Relaxed point defects in Hg2CdTe2Se (Cmc21)

Each is one defect in a periodic cell, named by the atoms that it adds and removes. Nearby atoms may have rearranged, and its site needn't be the most stable one. Unless it was free, the lattice is the bulk crystal's, which may come from another functional.

Na in place of one Hg atom (Cd8Hg15NaSe8Te16, charge +1), relaxed in r2SCAN:
48
Lattice="0 -7.8581 7.4554 0 -7.8581 -7.4554 13.6252 0 0" pbc="T T T"
Te 2.855 -8.616 -6.489
Cd 6.861 -9.057 -3.927
Cd 13.466 -5.006 -3.871
Hg 11.469 -9.275 -3.675
Hg 2.341 -9.079 -3.651
Hg 9.021 -5.302 -3.728
Hg 4.539 -5.55 -3.61
Se 0.121 -10.49 -2.943
Te 4.654 -10.533 -2.879
Te 9.073 -10.483 -2.851
Se 6.846 -6.644 -2.816
Te 11.355 -6.563 -2.827
Te 2.049 -6.458 -2.721
Cd 13.211 -2.934 -0.374
Na 1.508 -14.048 -0.289
Cd 13.542 -10.527 -0.292
Cd 6.755 -14.72 -0.177
Hg 4.633 -9.834 -0.216
Cd 6.848 -6.65 -0.161
Hg 9.268 -2.595 -0.053
Hg 11.182 -14.205 -0.008
Hg 9.082 -10.435 -0.037
Hg 11.359 -6.459 0.004
Hg 4.822 -2.586 -0.031
Hg 2.256 -6.557 0.117
Se 0.004 -5.188 0.828
Te 8.776 -13.081 0.901
Te 2.192 -9.274 0.907
Se 6.873 -9.101 0.91
Te 11.383 -9.109 0.871
Te 4.609 -5.23 0.886
Te 9.028 -5.221 0.914
Se 7.045 -1.398 0.881
Te 11.509 -1.191 0.924
Te 4.236 -14.021 1.021
Se 13.182 -12.786 0.999
Cd 0.007 -5.081 3.477
Cd 6.817 -9.068 3.582
Hg 11.428 -9.175 3.696
Hg 4.665 -5.452 3.727
Hg 9.076 -5.314 3.749
Hg 2.411 -9.237 3.794
Te 2.225 -6.549 4.402
Te 4.671 -10.638 4.571
Te 9.089 -10.467 4.582
Se 0.05 -10.416 4.57
Se 6.866 -6.632 4.628
Te 11.45 -6.508 4.635

Na in place of one Hg atom (Cd16Hg31NaSe16Te32, charge -1), relaxed in r2SCAN:
96
Lattice="0 -15.7162 0 -13.6252 -7.8581 0 0 -7.8581 -14.9108" pbc="T T T"
Hg -8.988 -26.169 -14.877
Hg -4.607 -26.105 -14.898
Hg -11.423 -22.202 -14.898
Hg -2.238 -22.153 -14.87
Hg -9.041 -18.289 -14.894
Hg -4.625 -18.268 -14.9
Na -11.604 -29.964 -14.803
Te -11.4 -24.901 -14.04
Se -6.805 -24.812 -14.018
Te -9.037 -20.985 -14.021
Te -4.654 -20.957 -14.021
Te -11.405 -17.091 -14.034
Se -6.825 -16.971 -14.031
Te -2.266 -16.991 -14.02
Te -8.987 -13.106 -14.026
Te -4.578 -13.084 -14.02
Se -0.01 -13.071 -14.014
Te -2.213 -9.166 -14.043
Se -0.185 -20.772 -13.929
Cd -6.827 -24.749 -11.354
Cd -6.818 -16.889 -11.369
Cd -0.003 -12.955 -11.351
Cd -0.054 -20.789 -11.306
Hg -11.423 -24.929 -11.205
Hg -9.034 -21 -11.18
Hg -4.612 -21.017 -11.182
Hg -11.43 -17.111 -11.24
Hg -2.214 -17.082 -11.181
Hg -4.626 -13.163 -11.178
Hg -9.005 -13.144 -11.231
Hg -2.215 -9.231 -11.21
Te -9.048 -26.173 -10.291
Se -6.826 -22.304 -10.299
Te -2.252 -22.264 -10.263
Te -11.412 -22.242 -10.292
Te -9.039 -18.308 -10.29
Te -4.6 -18.318 -10.291
Se -0.007 -18.341 -10.27
Se -6.819 -14.457 -10.279
Te -11.412 -14.39 -10.323
Te -2.231 -14.385 -10.296
Te -4.6 -10.459 -10.295
Se -0.017 -10.515 -10.29
Cd -6.815 -22.39 -7.64
Cd -0.018 -18.454 -7.614
Cd -6.821 -14.528 -7.62
Cd -0.004 -10.585 -7.632
Hg -9.032 -18.262 -7.456
Hg -4.613 -18.26 -7.451
Hg -11.425 -14.34 -7.501
Hg -2.221 -14.336 -7.46
Hg -9.025 -10.412 -7.457
Hg -4.614 -10.402 -7.456
Hg -11.422 -22.201 -7.442
Hg -2.22 -6.477 -7.427
Te -11.41 -24.901 -6.576
Te -9.032 -20.957 -6.586
Te -4.604 -20.953 -6.558
Te -11.411 -17.021 -6.558
Se -6.822 -16.971 -6.565
Te -9.049 -13.107 -6.569
Te -4.601 -13.097 -6.559
Se -0.013 -13.036 -6.601
Te -2.229 -9.175 -6.553
Se -6.821 -9.112 -6.566
Se -0.001 -5.188 -6.572
Te -2.234 -17.025 -6.548
Cd -13.606 -20.834 -3.935
Cd -6.83 -16.898 -3.898
Cd -6.831 -9.034 -3.895
Cd 0 -5.1 -3.906
Hg -9.061 -21.029 -3.739
Hg -11.421 -17.09 -3.709
Hg -2.202 -17.073 -3.694
Hg -4.6 -13.157 -3.713
Hg -9.035 -13.146 -3.727
Hg -11.425 -9.176 -3.728
Hg -2.208 -9.23 -3.707
Hg -4.621 -5.295 -3.712
Te -11.42 -22.234 -2.857
Se -6.823 -14.446 -2.859
Te -9.038 -18.322 -2.829
Te -4.598 -18.312 -2.835
Te -11.414 -14.389 -2.833
Te -2.222 -14.377 -2.822
Se -13.624 -10.526 -2.842
Te -9.05 -10.463 -2.84
Te -4.603 -10.456 -2.835
Se -0.009 -10.525 -2.843
Se -6.822 -6.586 -2.848
Te -2.226 -6.525 -2.845
Cd -6.838 -14.54 -0.198
Cd -13.602 -10.636 -0.164
Cd -0.052 -10.558 -0.166
Cd -6.794 -6.656 -0.17
Hg -2.217 -6.459 -0.002

One interstitial H atom (Cd8HHg16Se8Te16, charge +1), relaxed in r2SCAN:
49
Lattice="0 -7.8581 7.4554 0 -7.8581 -7.4554 13.6252 0 0" pbc="T T T"
Cd 6.792 -9.031 -3.937
Cd 13.563 -5.111 -3.761
Hg 2.239 -9.184 -3.681
Hg 11.362 -9.2 -3.68
Hg 4.581 -5.286 -3.716
Hg 8.981 -5.302 -3.647
Te 9 -10.48 -2.883
Se 13.609 -10.472 -2.885
Se 6.776 -6.606 -2.861
Te 4.593 -10.466 -2.85
Te 2.211 -6.512 -2.815
Te 11.356 -6.536 -2.808
Hg 10.881 -14.663 -0.205
Cd 6.829 -14.509 -0.163
Cd 13.579 -10.446 -0.244
Cd 6.787 -6.733 -0.2
Cd 0.005 -2.778 -0.21
Hg 2.489 -14.602 -0.147
Hg 8.991 -10.353 -0.079
Hg 4.569 -10.407 -0.022
Hg 2.242 -6.413 0.03
Hg 4.63 -2.579 -0.016
Hg 8.98 -2.609 0.004
Hg 11.418 -6.482 0.053
Te 4.624 -13.096 0.893
Te 9.007 -13.03 0.942
Se 6.785 -9.151 0.88
Te 11.354 -9.181 0.898
Te 2.217 -9.115 0.85
Te 9 -5.291 0.851
Te 4.633 -5.243 0.897
Se 13.616 -5.19 0.904
Te 2.219 -1.417 0.919
Te 11.402 -1.396 0.916
Se 6.812 -1.248 0.857
Se 0.365 -12.884 0.988
H 1.588 -12.185 1.436
Cd 6.804 -9.02 3.541
Cd 0.025 -5.055 3.573
Hg 11.388 -9.27 3.735
Hg 2.233 -9.246 3.678
Hg 4.628 -5.286 3.729
Hg 8.979 -5.308 3.682
Te 2.228 -6.542 4.546
Se 0.001 -10.482 4.596
Te 4.594 -10.456 4.603
Te 9.006 -10.458 4.611
Se 6.81 -6.594 4.623
Te 11.401 -6.532 4.551

One interstitial H atom (Cd8HHg16Se8Te16, charge -1), loosely relaxed in r2SCAN:
49
Lattice="0 -7.8581 7.4554 0 -7.8581 -7.4554 13.6252 0 0" pbc="T T T"
H 4.526 -7.752 -5.189
Cd 5.876 -8.508 -4.302
Cd 0.037 -5.128 -3.895
Hg 9.084 -5.318 -3.768
Hg 11.254 -9.34 -3.662
Hg 2.23 -9.333 -3.648
Hg 4.687 -5.151 -3.529
Te 8.746 -10.291 -2.963
Te 11.441 -6.576 -2.863
Te 2.274 -6.548 -2.87
Se 13.558 -10.522 -2.832
Se 6.875 -6.532 -2.775
Te 4.613 -10.513 -2.735
Cd 6.849 -14.628 -0.229
Cd 0.034 -10.642 -0.167
Hg 9.031 -10.451 -0.182
Cd 0.056 -2.772 -0.188
Cd 6.825 -6.724 -0.121
Hg 11.434 -14.38 0.007
Hg 2.226 -6.499 -0.04
Hg 11.453 -6.528 -0.014
Hg 9.19 -2.663 -0.049
Hg 4.721 -2.522 0.017
Hg 2.264 -14.422 0.088
Hg 4.616 -10.609 0.127
Te 9.046 -13.122 0.839
Te 11.402 -9.237 0.841
Se 6.999 -1.355 0.786
Se 0.035 -13.087 0.888
Te 2.243 -9.19 0.875
Se 6.837 -9.174 0.877
Te 4.603 -5.253 0.89
Te 9.081 -5.314 0.913
Se 0.021 -5.22 0.888
Te 2.255 -1.413 0.92
Te 11.483 -1.347 0.92
Te 4.66 -13.211 1.007
Cd 6.843 -9.005 3.522
Cd 0.003 -5.102 3.561
Hg 2.108 -9.162 3.702
Hg 11.387 -9.204 3.675
Hg 4.618 -5.308 3.734
Hg 9.066 -5.1 3.787
Te 9.045 -10.48 4.566
Se 13.591 -10.529 4.598
Te 4.556 -10.314 4.619
Se 6.865 -6.563 4.571
Te 11.393 -6.52 4.606
Te 2.22 -6.505 4.667

One interstitial H atom (Cd8HHg16Se8Te16, atomic moments summing to 0.6 μB), loosely relaxed in r2SCAN:
49
Lattice="0 -7.8581 7.4554 0 -7.8581 -7.4554 13.6252 0 0" pbc="T T T"
H 4.565 -7.342 -5.721
Cd 6.8 -9.032 -3.939
Cd 0.014 -5.106 -3.897
Hg 2.26 -9.233 -3.738
Hg 11.435 -9.211 -3.712
Hg 9.015 -5.299 -3.718
Hg 4.617 -5.147 -3.47
Se 0.019 -10.497 -2.854
Te 9.034 -10.433 -2.855
Te 4.616 -10.448 -2.81
Se 6.816 -6.596 -2.839
Te 2.225 -6.532 -2.835
Te 11.409 -6.52 -2.84
Cd 6.937 -14.579 -0.253
Cd 13.623 -10.602 -0.193
Cd 6.829 -6.716 -0.176
Cd 13.583 -2.791 -0.179
Hg 2.043 -14.432 -0.077
Hg 11.414 -14.366 0.004
Hg 9.009 -10.404 -0.008
Hg 2.164 -6.523 0.014
Hg 11.408 -6.52 0.006
Hg 4.602 -2.585 0.027
Hg 9.035 -2.602 0.031
Hg 4.608 -10.604 0.128
Te 9.047 -13.102 0.887
Se 13.602 -13.039 0.888
Te 2.199 -9.202 0.896
Te 11.402 -9.205 0.882
Se 6.835 -9.132 0.894
Te 4.583 -5.287 0.86
Te 9.033 -5.281 0.889
Se 13.596 -5.214 0.89
Te 2.175 -1.391 0.868
Se 6.841 -1.296 0.851
Te 11.403 -1.328 0.898
Te 4.573 -13.592 1.094
Cd 6.887 -9.012 3.533
Cd 13.608 -5.077 3.55
Hg 2.121 -9.185 3.717
Hg 11.404 -9.216 3.719
Hg 9.043 -5.262 3.731
Hg 4.627 -5.227 3.694
Te 9.048 -10.472 4.631
Se 13.6 -10.526 4.616
Te 4.582 -10.319 4.622
Se 6.825 -6.563 4.571
Te 2.231 -6.488 4.578
Te 11.41 -6.529 4.619

Sb in place of one Te atom (Cd8Hg16SbSe8Te15, charge +1), relaxed in r2SCAN:
48
Lattice="0 -7.8581 7.4554 0 -7.8581 -7.4554 13.6252 0 0" pbc="T T T"
Cd 13.218 -4.892 -4.161
Hg 1.349 -9.036 -4.144
Hg 11.143 -9.294 -3.76
Cd 6.766 -8.868 -3.821
Hg 4.644 -5.336 -3.731
Hg 9.242 -5.303 -3.71
Se 13.366 -10.635 -2.863
Te 8.836 -10.499 -2.786
Te 4.25 -9.681 -2.752
Sb 2.834 -7.183 -2.767
Te 11.553 -6.632 -2.794
Se 6.996 -6.439 -2.828
Cd 13.547 -2.83 -0.258
Cd 13.624 -10.629 -0.196
Hg 2.159 -6.689 -0.151
Cd 6.852 -6.661 -0.185
Cd 6.806 -14.52 -0.126
Hg 11.409 -14.374 -0.06
Hg 4.569 -10.19 0.023
Hg 9.03 -2.509 -0.001
Hg 2.422 -14.315 0.088
Hg 9.009 -10.443 0.065
Hg 11.426 -6.463 0.084
Hg 4.71 -2.578 0.158
Te 2.182 -1.354 0.671
Se 0.042 -13.113 0.775
Se 0.094 -5.248 0.804
Te 9.081 -13.135 0.903
Te 4.685 -12.934 0.868
Te 11.4 -9.188 0.851
Se 6.848 -9.081 0.937
Te 4.558 -5.305 0.855
Te 9.053 -5.209 0.871
Te 11.423 -1.33 0.886
Se 6.843 -1.225 0.959
Te 2.127 -9.254 1.064
Cd 0.038 -5.16 3.449
Hg 4.668 -5.891 3.536
Cd 6.831 -9.113 3.594
Hg 11.389 -9.193 3.69
Hg 9.071 -5.282 3.682
Hg 2.307 -9.228 3.884
Se -0.001 -10.522 4.559
Te 9.08 -10.478 4.622
Te 11.435 -6.529 4.574
Te 4.629 -10.532 4.724
Se 6.903 -6.644 4.657
Te 2.228 -6.492 4.668

Sb in place of one Te atom (Cd16Hg32SbSe16Te31, charge -1), relaxed in r2SCAN:
96
Lattice="0 -15.7162 0 -13.6252 -7.8581 0 0 -7.8581 -14.9108" pbc="T T T"
Hg -11.389 -30.071 -14.884
Hg -4.608 -26.117 -14.908
Se -0.01 -20.897 -14.079
Te -11.412 -24.896 -14.022
Se -6.823 -24.83 -14.04
Te -9.041 -20.954 -14.037
Te -4.599 -20.959 -14.036
Te -11.416 -17.044 -14
Se -6.823 -16.965 -14.029
Te -2.232 -17.03 -14.036
Te -9.025 -13.101 -13.991
Te -4.608 -13.102 -14.035
Se -0.007 -13.037 -14.048
Te -2.222 -9.167 -14.023
Cd -6.827 -24.749 -11.369
Cd -0.037 -20.779 -11.412
Cd -6.842 -16.886 -11.351
Cd 0 -12.963 -11.379
Hg -11.393 -24.973 -11.164
Hg -9.026 -21.006 -11.188
Hg -4.628 -21.021 -11.187
Hg -2.224 -17.073 -11.187
Hg -4.61 -13.147 -11.186
Hg -2.179 -9.228 -11.165
Hg -11.45 -16.912 -11.097
Hg -9.141 -13.314 -11.087
Sb -11.529 -14.32 -10.36
Te -9.014 -26.223 -10.334
Te -11.41 -22.257 -10.313
Se -6.827 -22.31 -10.304
Te -2.24 -22.236 -10.316
Se -13.622 -18.4 -10.307
Se -0.024 -18.35 -10.307
Te -9.072 -18.315 -10.33
Te -4.606 -18.321 -10.315
Se -6.792 -14.442 -10.305
Te -2.224 -14.38 -10.306
Te -4.592 -10.446 -10.314
Hg -11.428 -14.337 -7.663
Cd -6.824 -22.393 -7.636
Cd -0.012 -18.484 -7.641
Cd -13.608 -18.45 -7.646
Cd -6.839 -14.516 -7.643
Hg -11.423 -22.205 -7.466
Hg -9.054 -18.255 -7.499
Hg -4.626 -18.262 -7.472
Hg -2.211 -14.331 -7.459
Hg -9.022 -10.443 -7.505
Hg -4.608 -10.402 -7.471
Hg -2.182 -6.448 -7.475
Te -11.405 -24.905 -6.592
Te -9.042 -20.954 -6.583
Te -4.596 -20.96 -6.588
Te -11.41 -17.001 -6.575
Se -6.832 -16.968 -6.592
Te -2.232 -17.032 -6.591
Te -9.068 -13.118 -6.574
Te -4.601 -13.098 -6.583
Se -13.62 -13.046 -6.558
Se -0.002 -13.039 -6.581
Te -2.22 -9.16 -6.598
Se -6.823 -9.122 -6.587
Cd -6.82 -16.894 -3.928
Cd -0.002 -12.961 -3.916
Cd -6.823 -9.038 -3.924
Cd -0.016 -5.099 -3.911
Hg -11.421 -17.093 -3.756
Hg -2.214 -17.088 -3.751
Hg -9.019 -13.151 -3.753
Hg -11.421 -9.214 -3.751
Hg -2.214 -9.225 -3.763
Hg -9.034 -21.012 -3.737
Hg -4.617 -13.156 -3.743
Hg -4.615 -5.296 -3.747
Se -6.817 -14.455 -2.854
Te -11.411 -14.39 -2.856
Te -2.232 -14.39 -2.862
Te -4.598 -10.458 -2.856
Se -0.012 -10.515 -2.861
Se -6.82 -6.594 -2.862
Se -0.006 -2.653 -2.857
Te -11.414 -22.243 -2.837
Te -9.038 -18.315 -2.846
Te -4.598 -18.316 -2.848
Te -9.042 -10.458 -2.849
Te -2.236 -6.534 -2.849
Cd -6.823 -14.529 -0.187
Cd -13.622 -10.582 -0.19
Cd -0.007 -10.594 -0.197
Cd -6.844 -6.666 -0.192
Hg -9.034 -18.295 0.001
Hg -11.424 -14.345 -0.018
Hg -2.212 -14.335 -0.017
Hg -9.045 -10.385 -0.002
Hg -4.624 -10.4 -0.008
Hg -2.22 -6.471 -0.003

Sb in place of one Te atom (Cd16Hg32SbSe16Te31, atomic moments summing to 0.6 μB), loosely relaxed in r2SCAN:
96
Lattice="0 -15.7162 0 -13.6252 -7.8581 0 0 -7.8581 -14.9108" pbc="T T T"
Se -13.62 -28.793 -14.104
Te -4.584 -20.983 -14.051
Te -9.028 -13.117 -14.052
Te -11.415 -24.901 -14.024
Se -6.822 -24.851 -14.049
Te -9.039 -20.975 -14.038
Te -11.413 -17.091 -13.987
Te -2.233 -17.06 -14.047
Se -6.828 -16.993 -14.03
Te -4.609 -13.122 -14.046
Se -0.014 -13.063 -14.05
Te -2.227 -9.195 -14.016
Cd -0.047 -20.753 -11.471
Cd -6.787 -24.745 -11.391
Cd -6.851 -16.913 -11.355
Cd -0.025 -13.042 -11.388
Hg -11.392 -25.005 -11.174
Hg -9.028 -21.044 -11.2
Hg -4.579 -21.047 -11.218
Hg -2.252 -17.105 -11.216
Hg -9.144 -13.21 -11.208
Hg -4.657 -13.168 -11.21
Hg -2.153 -9.274 -11.166
Hg -11.494 -16.934 -11.081
Sb -11.503 -14.323 -10.366
Te -8.994 -26.216 -10.323
Te -11.41 -22.293 -10.318
Se -6.793 -22.318 -10.315
Te -2.18 -22.279 -10.313
Se -13.614 -18.469 -10.307
Te -4.618 -18.359 -10.311
Se -0.027 -18.377 -10.304
Te -9.09 -18.342 -10.342
Se -6.866 -14.461 -10.326
Te -2.269 -14.42 -10.306
Te -4.585 -10.473 -10.313
Cd -6.848 -14.534 -7.657
Hg -11.472 -14.331 -7.667
Cd -6.819 -22.409 -7.643
Cd -13.594 -18.487 -7.641
Cd -0.014 -18.508 -7.625
Hg -11.419 -22.229 -7.475
Hg -9.084 -18.262 -7.522
Hg -4.646 -18.271 -7.46
Hg -2.212 -14.343 -7.455
Hg -9.008 -10.482 -7.478
Hg -4.604 -10.413 -7.466
Hg -2.167 -6.459 -7.465
Te -11.398 -24.931 -6.608
Te -9.042 -20.968 -6.607
Te -4.587 -20.983 -6.602
Te -2.238 -17.054 -6.6
Te -11.422 -17.004 -6.581
Se -6.85 -16.988 -6.609
Te -9.085 -13.158 -6.587
Te -4.611 -13.118 -6.596
Se 0.001 -13.075 -6.582
Te -2.208 -9.184 -6.613
Se -6.821 -9.141 -6.596
Se -13.618 -13.064 -6.529
Cd -6.816 -16.924 -3.94
Cd -0.003 -13.002 -3.911
Cd -6.82 -9.077 -3.925
Cd -0.017 -5.137 -3.862
Hg -9.034 -21.051 -3.764
Hg -2.215 -17.137 -3.763
Hg -9.022 -13.195 -3.752
Hg -11.423 -9.251 -3.77
Hg -2.208 -9.271 -3.782
Hg -4.616 -5.339 -3.759
Hg -11.427 -17.143 -3.744
Hg -4.629 -13.194 -3.75
Te -11.406 -22.285 -2.854
Te -9.035 -18.353 -2.867
Te -4.601 -18.356 -2.864
Se -6.823 -14.488 -2.858
Te -11.407 -14.436 -2.854
Te -2.238 -14.433 -2.881
Se -0.013 -10.555 -2.863
Te -9.046 -10.499 -2.866
Te -4.593 -10.495 -2.865
Se -6.825 -6.629 -2.875
Te -2.243 -6.582 -2.851
Se -0.003 -2.679 -2.853
Cd -13.62 -18.477 -0.198
Cd -6.823 -14.549 -0.188
Cd -6.822 -6.71 -0.21
Cd -0.002 -2.749 -0.19
Hg -9.048 -18.279 -0.028
Hg -4.61 -18.28 -0.019
Hg -2.212 -14.381 -0.047
Hg -11.422 -14.347 -0.027
Hg -9.039 -10.415 -0.031
Hg -4.633 -10.42 -0.025
Hg -11.38 -6.582 -0.004
Hg -2.219 -6.498 -0.011

Na in place of one Hg atom (Cd8Hg15NaSe8Te16, charge +1), relaxed in r2SCAN+rVV10:
48
Lattice="0 -7.8 7.412 0 -7.8 -7.412 13.5337 0 0" pbc="T T T"
Cd 6.957 -8.85 -3.971
Cd 13.51 -4.914 -3.909
Hg 2.243 -9.18 -3.806
Hg 11.454 -9.102 -3.745
Hg 9.1 -5.111 -3.692
Hg 4.607 -5.293 -2.98
Te 4.702 -10.194 -2.936
Te 9.084 -10.275 -2.78
Te 2.136 -6.465 -2.801
Se 6.93 -6.486 -2.792
Te 11.402 -6.427 -2.777
Se 0.087 -10.311 -2.698
Cd 6.442 -14.407 -0.384
Hg 4.423 -10.661 -0.169
Cd 6.859 -6.796 -0.142
Te 3.766 -13.412 0.034
Cd 0.014 -10.562 -0.039
Hg 11.308 -6.455 0.045
Hg 2.114 -6.416 0.049
Hg 9.003 -2.477 0.019
Hg 8.957 -10.368 0.069
Cd 0.127 -2.931 0.113
Hg 4.568 -2.508 0.146
Hg 11.135 -13.984 0.241
Te 4.611 -5.268 0.745
Se 6.615 -9.251 0.78
Te 2.225 -1.23 0.844
Se 6.795 -1.169 0.818
Te 8.636 -13.032 0.914
Se 13.519 -13.009 0.897
Te 2.276 -9.13 0.941
Te 11.318 -9.119 0.935
Te 8.963 -5.179 0.881
Te 11.4 -1.266 0.861
Se 13.521 -5.307 1.185
Cd 6.866 -8.922 3.368
Hg 4.965 -4.983 3.483
Hg 2.259 -9.626 3.68
Hg 11.38 -8.995 3.739
Hg 9.148 -5.086 3.684
Cd 0.286 -4.972 3.85
Se 6.96 -6.498 4.434
Te 9.028 -10.269 4.598
Te 4.732 -10.315 4.655
Te 11.475 -6.36 4.724
Se 13.53 -10.355 4.791
Te 2.758 -6.314 4.893
Na 0.316 -7.491 6.493

Na in place of one Hg atom (Cd16Hg31NaSe16Te32, charge -1), relaxed in r2SCAN+rVV10:
96
Lattice="0 -15.6001 0 -13.5337 -7.8 0 0 -7.8 -14.8241" pbc="T T T"
Hg -8.925 -25.977 -14.786
Hg -4.574 -25.904 -14.805
Hg -11.349 -22.031 -14.807
Hg -2.228 -21.987 -14.777
Hg -8.974 -18.151 -14.806
Hg -4.588 -18.132 -14.809
Na -11.557 -29.724 -14.692
Te -11.322 -24.714 -13.954
Te -11.328 -16.944 -13.958
Te -8.945 -13.028 -13.956
Te -2.189 -9.099 -13.956
Se -6.761 -24.627 -13.93
Te -8.976 -20.826 -13.931
Te -4.628 -20.803 -13.93
Te -2.247 -16.86 -13.932
Se -6.774 -16.845 -13.945
Te -4.558 -12.983 -13.928
Se -0.014 -12.975 -13.925
Se -0.2 -20.602 -13.829
Cd -6.782 -24.563 -11.285
Cd -6.771 -16.762 -11.304
Cd -0.002 -12.858 -11.281
Cd -0.056 -20.635 -11.223
Hg -11.35 -16.991 -11.173
Hg -8.945 -13.048 -11.172
Hg -11.343 -24.749 -11.14
Hg -4.576 -20.863 -11.111
Hg -8.976 -20.846 -11.106
Hg -2.196 -16.962 -11.111
Hg -4.594 -13.071 -11.103
Hg -2.199 -9.167 -11.141
Te -11.338 -14.286 -10.261
Te -8.983 -25.983 -10.226
Te -11.339 -22.079 -10.226
Se -6.779 -22.137 -10.234
Te -2.236 -22.103 -10.19
Te -8.974 -18.172 -10.221
Te -4.571 -18.181 -10.227
Se -0.003 -18.202 -10.2
Se -6.777 -14.348 -10.215
Te -2.211 -14.281 -10.229
Te -4.572 -10.381 -10.229
Se -0.014 -10.436 -10.223
Cd -6.771 -22.223 -7.597
Cd -0.019 -18.313 -7.564
Cd -6.781 -14.418 -7.575
Cd -0.002 -10.503 -7.586
Hg -11.354 -14.23 -7.462
Hg -11.344 -22.033 -7.396
Hg -8.977 -18.117 -7.405
Hg -4.579 -18.121 -7.407
Hg -2.212 -14.224 -7.412
Hg -8.965 -10.333 -7.409
Hg -4.582 -10.322 -7.409
Hg -2.211 -6.426 -7.373
Se -0.014 -12.939 -6.562
Te -11.334 -24.712 -6.527
Te -8.97 -20.798 -6.541
Te -4.58 -20.797 -6.514
Te -11.341 -16.89 -6.511
Te -2.217 -16.894 -6.502
Se -6.775 -16.844 -6.527
Te -8.995 -13.011 -6.528
Te -4.577 -12.999 -6.516
Te -2.213 -9.109 -6.508
Se -6.775 -9.042 -6.526
Se -0.004 -5.148 -6.535
Cd -13.507 -20.682 -3.918
Cd -6.782 -16.774 -3.881
Cd -13.53 -12.861 -3.892
Cd -6.786 -8.965 -3.875
Hg -8.999 -20.87 -3.716
Hg -11.345 -16.965 -3.681
Hg -2.186 -16.946 -3.667
Hg -8.977 -13.054 -3.704
Hg -4.563 -13.061 -3.688
Hg -2.194 -9.169 -3.681
Hg -11.349 -9.103 -3.699
Hg -4.587 -5.257 -3.686
Te -11.341 -22.064 -2.806
Te -8.974 -18.181 -2.807
Te -4.568 -18.175 -2.813
Te -11.342 -14.282 -2.812
Se -6.776 -14.339 -2.845
Te -2.199 -14.267 -2.799
Se -0.009 -10.45 -2.826
Se -13.531 -10.45 -2.825
Te -8.987 -10.387 -2.82
Te -4.577 -10.377 -2.815
Se -6.775 -6.536 -2.832
Te -2.204 -6.476 -2.831
Cd -6.797 -14.434 -0.205
Cd -13.505 -10.561 -0.167
Cd -0.051 -10.47 -0.169
Cd -6.747 -6.609 -0.175
Hg -2.209 -6.401 -0.008

One interstitial H atom (Cd8HHg16Se8Te16, charge +1), loosely relaxed in r2SCAN+rVV10:
49
Lattice="0 -7.8 7.412 0 -7.8 -7.412 13.5337 0 0" pbc="T T T"
Cd 6.746 -8.958 -3.92
Cd 13.444 -5.083 -3.768
Hg 4.546 -5.238 -3.699
Hg 2.237 -9.105 -3.648
Hg 11.28 -9.134 -3.65
Hg 8.912 -5.249 -3.615
Te 8.929 -10.408 -2.881
Se 13.523 -10.387 -2.871
Te 4.575 -10.389 -2.826
Se 6.723 -6.554 -2.843
Te 11.268 -6.487 -2.779
Te 2.182 -6.448 -2.808
Hg 2.458 -14.519 -0.156
Hg 10.847 -14.524 -0.181
Cd 6.799 -14.389 -0.154
Cd 13.459 -10.389 -0.25
Cd 6.748 -6.686 -0.204
Cd 0.014 -2.765 -0.225
Hg 8.916 -10.268 -0.089
Hg 4.526 -10.343 -0.016
Hg 2.236 -6.367 0.025
Hg 4.612 -2.561 -0.011
Hg 8.941 -2.57 0.02
Hg 11.34 -6.444 0.067
Te 2.181 -9.056 0.83
Te 8.938 -5.243 0.846
Te 4.586 -13.014 0.887
Te 8.954 -12.921 0.946
Se 0.315 -12.838 0.945
Se 6.725 -9.084 0.88
Te 11.267 -9.123 0.909
Te 4.616 -5.21 0.893
Se 13.529 -5.156 0.896
Te 2.211 -1.428 0.925
Te 11.355 -1.373 0.923
Se 6.775 -1.229 0.853
H 1.534 -12.121 1.41
Cd 6.76 -8.947 3.519
Cd 0.041 -5.004 3.541
Hg 2.225 -9.177 3.642
Hg 11.316 -9.187 3.736
Hg 8.927 -5.283 3.659
Hg 4.612 -5.245 3.708
Te 2.219 -6.489 4.503
Te 11.349 -6.462 4.532
Se 0.01 -10.412 4.557
Te 4.569 -10.372 4.584
Te 8.943 -10.365 4.601
Se 6.773 -6.545 4.61

One interstitial H atom (Cd8HHg16Se8Te16, charge -1), relaxed in r2SCAN+rVV10:
49
Lattice="0 -7.8 7.412 0 -7.8 -7.412 13.5337 0 0" pbc="T T T"
H 4.513 -7.717 -5.177
Cd 5.837 -8.478 -4.294
Cd 0.06 -5.098 -3.875
Hg 9.038 -5.283 -3.761
Hg 2.202 -9.29 -3.625
Hg 11.16 -9.289 -3.64
Hg 4.704 -5.115 -3.46
Te 8.635 -10.185 -2.971
Te 2.279 -6.515 -2.866
Te 11.383 -6.54 -2.856
Se 13.452 -10.459 -2.817
Se 6.859 -6.527 -2.765
Te 4.585 -10.438 -2.696
Cd 6.798 -14.563 -0.238
Cd 0.034 -10.594 -0.168
Hg 8.943 -10.393 -0.201
Cd 0.068 -2.778 -0.189
Cd 6.772 -6.703 -0.125
Hg 2.207 -6.476 -0.054
Hg 9.167 -2.702 -0.052
Hg 11.354 -14.289 0.006
Hg 11.387 -6.517 -0.028
Hg 4.718 -2.524 -0.003
Hg 2.247 -14.354 0.09
Hg 4.584 -10.602 0.158
Te 8.972 -13.045 0.823
Te 11.314 -9.205 0.826
Se 6.986 -1.387 0.786
Se 0.039 -13.021 0.882
Te 2.229 -9.149 0.861
Se 6.778 -9.135 0.873
Te 9.022 -5.325 0.914
Se 0.021 -5.21 0.881
Te 4.573 -5.233 0.878
Te 2.257 -1.445 0.92
Te 11.422 -1.356 0.918
Te 4.636 -13.18 1.04
Cd 6.791 -8.948 3.499
Cd 0.009 -5.083 3.536
Hg 11.3 -9.131 3.642
Hg 2.049 -9.084 3.665
Hg 4.599 -5.253 3.703
Hg 8.993 -5.043 3.768
Te 8.979 -10.412 4.544
Se 6.822 -6.522 4.541
Se 13.48 -10.46 4.573
Te 4.5 -10.229 4.582
Te 2.217 -6.456 4.647
Te 11.306 -6.469 4.577
